Relaxed point defects in CdHg5S4Te2 (C2)

Each is one defect in a periodic cell, named by the atoms that it adds and removes. Nearby atoms may have rearranged, and its site needn't be the most stable one. Unless it was free, the lattice is the bulk crystal's, which may come from another functional.

Cd in place of one Te atom (Cd5Hg20S16Te7, charge +1, atomic moments summing to 0.6 μB), loosely relaxed in r2SCAN+rVV10:
48
Lattice="2.7285 6.112 -8.1326 2.7285 -6.112 -8.1326 -10.8821 0 -8.1206" pbc="T T T"
Te -4.655 -1.389 -19.726
Hg -2.539 -0.133 -18.388
Hg -5.296 -3.255 -17.707
Hg 1.528 -0.202 -17.559
Hg -5.412 2.74 -17.58
S -3.341 1.542 -16.729
Cd -8.131 -0.067 -16.288
Cd -1.337 3.06 -16.214
S -6.152 4.542 -15.858
S -6.074 -1.56 -15.809
S 0.592 1.453 -15.735
Hg -4.124 -0.242 -14.819
S -2.065 -1.644 -14.299
Hg -7.161 -2.758 -13.919
Hg -6.973 3.162 -13.912
Hg -0.178 0.059 -13.722
Te 2.081 -1.483 -12.994
Te -4.807 1.62 -12.923
Cd -4.898 -4.501 -12.712
Hg -2.637 3.316 -12.349
Hg -9.431 0.165 -12.165
Hg 4.072 0.327 -12.238
Hg -2.836 -2.792 -12.086
Te -0.683 -4.525 -11.484
Te -7.319 -1.584 -11.452
Te -0.667 1.553 -11.446
Hg 1.564 -2.934 -10.701
Hg 1.499 3.201 -10.67
Hg -5.198 0.177 -10.597
S -10.133 1.527 -10.106
S 3.367 1.495 -10.087
S -3.283 4.506 -10.097
S -3.367 -1.481 -9.962
Hg -1.2 -0.249 -9.369
S 0.787 -1.629 -8.656
S -6.09 1.529 -8.648
S 0.773 4.549 -8.641
Cd -10.843 -0.028 -8.201
Cd -4.06 2.997 -8.149
S -2.064 1.501 -7.615
Hg -0.124 -3.336 -6.83
Hg -0.019 2.765 -6.838
Hg -7.083 -0.016 -6.672
S 2.084 -4.599 -6.275
S -4.855 -1.437 -6.273
S 2.075 1.448 -6.214
Hg -2.904 0.108 -5.651
Te -0.685 -1.474 -4.839

Cd in place of one Te atom (Cd5Hg20S16Te7, charge +3, atomic moments summing to 0.6 μB), relaxed in r2SCAN+rVV10:
48
Lattice="2.7285 6.112 -8.1326 2.7285 -6.112 -8.1326 -10.8821 0 -8.1206" pbc="T T T"
Cd -5.377 -0.026 -24.207
Hg -6.593 -0.03 -20.111
Te -4.489 -1.597 -19.21
Hg -6.262 -3.249 -18.078
S -7.481 1.334 -18.069
Hg -1.713 -0.196 -18.044
S -2.886 1.854 -17.945
Hg 1.8 -0.439 -17.713
Hg -6.073 3.294 -17.571
Cd -8.089 -0.124 -16.071
Hg -4.252 1.272 -15.91
S 0.689 1.347 -15.874
S -6.54 -2.093 -15.6
S -6.187 4.569 -15.352
Cd -4.178 -1.852 -15.308
S -1.905 -1.477 -14.493
S -1.991 4.408 -14.452
S 4.592 1.319 -14.148
Hg 0.368 0.393 -13.625
Hg -7.584 -2.955 -13.373
Hg -6.98 2.975 -13.353
Te -4.871 1.056 -13.172
Te 2.053 -1.619 -12.718
Hg -2.852 2.891 -12.618
Hg -9.444 0.063 -12.275
Hg -2.578 -1.738 -12.191
Te -1.402 -4.665 -11.537
Te -0.758 1.461 -11.375
Te -7.28 -1.389 -11.208
Hg 0.891 -3.307 -10.805
Hg 1.451 2.939 -10.575
Hg -5.147 0.743 -10.356
S -3.082 4.008 -10.055
S -3.318 -1.218 -9.983
Hg -0.995 -0.253 -9.13
S 0.897 -1.765 -8.7
S 0.891 4.398 -8.551
Cd -3.865 -3.087 -8.306
S -6.218 1.756 -8.303
Cd -3.816 2.707 -7.931
S -1.926 1.244 -7.306
Hg -6.684 -0.437 -7.21
Hg -0.145 -3.299 -6.941
Hg -0.087 2.862 -6.711
S 2.047 1.483 -6.149
Hg -2.826 -0.099 -5.264
Te -0.652 -1.707 -4.719
S 0.206 1.169 -2.059

Cd in place of one Te atom (Cd5Hg20S16Te7, charge -1, atomic moments summing to 0.6 μB), loosely relaxed in r2SCAN+rVV10:
48
Lattice="2.7285 6.112 -8.1326 2.7285 -6.112 -8.1326 -10.8821 0 -8.1206" pbc="T T T"
Cd -2.824 0.848 -20.678
Hg -6.685 0.362 -20.534
Te -4.479 -1.245 -19.735
S -7.366 -4.516 -18.288
S -7.452 1.475 -18.3
Hg -2.087 0.144 -17.96
Hg 1.756 -0.084 -17.783
Hg -5.351 -3.13 -17.56
Hg -5.39 2.859 -17.616
S -3.417 1.61 -16.508
Cd -1.29 -3.073 -16.176
S -6.058 -1.38 -15.854
S -6.07 4.684 -15.91
S 0.438 1.422 -15.813
Hg -4.003 -0.35 -14.663
S -8.772 1.588 -14.372
Hg -6.486 -3.251 -14.119
S -2.127 -1.875 -14.112
Hg -6.891 3.334 -13.982
Hg -0.341 -0.111 -13.886
Te 2.081 -1.406 -13.022
Te -4.888 1.577 -12.878
Hg -2.781 3.313 -12.325
Hg -9.304 0.227 -12.209
Te -7.337 -1.688 -11.693
Te -0.669 1.57 -11.61
Te -0.712 -4.274 -11.548
Hg -3.58 -3.746 -11.421
Hg 1.546 3.145 -10.75
Hg 1.627 -2.815 -10.672
Hg -5.304 -0.092 -10.619
S -3.148 4.49 -9.965
S -3.347 -1.54 -9.945
Hg -1.2 -0.192 -9.536
S -6.011 1.648 -8.857
S 0.797 4.504 -8.714
S 0.75 -1.551 -8.646
Cd 2.714 0.02 -8.176
Cd -4.141 -2.9 -7.93
S -2.065 1.45 -7.622
Hg -0.285 -3.391 -6.877
Hg -6.969 0.474 -6.763
Hg -0.083 2.783 -6.832
S 1.97 -4.497 -6.443
S -4.918 -1.296 -6.144
Hg -2.874 0.125 -5.548
Te -0.623 -1.433 -4.879
Cd 0.024 -0.015 -0.114

Cd in place of one Te atom (Cd5Hg20S16Te7, charge -3, atomic moments summing to 0.6 μB), loosely relaxed in r2SCAN+rVV10:
48
Lattice="2.7285 6.112 -8.1326 2.7285 -6.112 -8.1326 -10.8821 0 -8.1206" pbc="T T T"
Hg -6.699 0.317 -20.369
Te -4.689 -1.463 -19.572
Hg -2.413 0.376 -19.153
S -0.533 -1.446 -18.324
S -7.446 1.579 -18.249
Hg 1.567 -0.08 -17.773
Hg -5.467 -3.127 -17.503
Hg -5.29 2.953 -17.504
S -3.326 1.496 -16.834
Cd -1.372 3.002 -16.102
S 0.666 1.483 -15.766
S -6.2 -1.403 -15.718
S -6.266 4.496 -15.735
Hg -4.059 -0.212 -15.054
S -2.004 -1.647 -14.452
S -8.761 -4.514 -14.353
Cd -3.627 -3.782 -14.297
Hg -6.312 -3.491 -13.808
Hg -0.142 0.014 -13.804
Hg -4.8 5.863 -13.807
Hg -6.95 3.076 -13.734
Te 2.108 -1.47 -12.936
Te -4.756 1.483 -12.875
Hg -2.722 3.378 -12.321
Hg -9.418 0.128 -12.119
Te -0.845 -4.24 -11.562
Hg -3.835 -3.328 -11.573
Te -7.366 -1.655 -11.644
Te -0.689 1.531 -11.51
Hg 1.517 3.149 -10.767
Hg 1.568 -3.101 -10.696
Hg -5.406 0.047 -10.507
S -10.156 1.433 -9.994
S -3.424 -1.429 -9.786
Hg -1.207 -0.288 -9.437
S 0.696 4.547 -8.754
S 0.817 -1.578 -8.703
S -6.038 1.703 -8.655
Cd -3.902 3.135 -8.364
Cd 2.731 0.05 -8.207
Cd 2.666 6.024 -8.078
S -2.067 1.502 -7.635
Hg -0.067 2.835 -6.864
Hg -0.046 -3.283 -6.82
S -4.856 -1.438 -6.259
S 1.995 1.472 -6.206
Hg -3.059 0.208 -5.592
Te -0.756 -1.375 -4.876
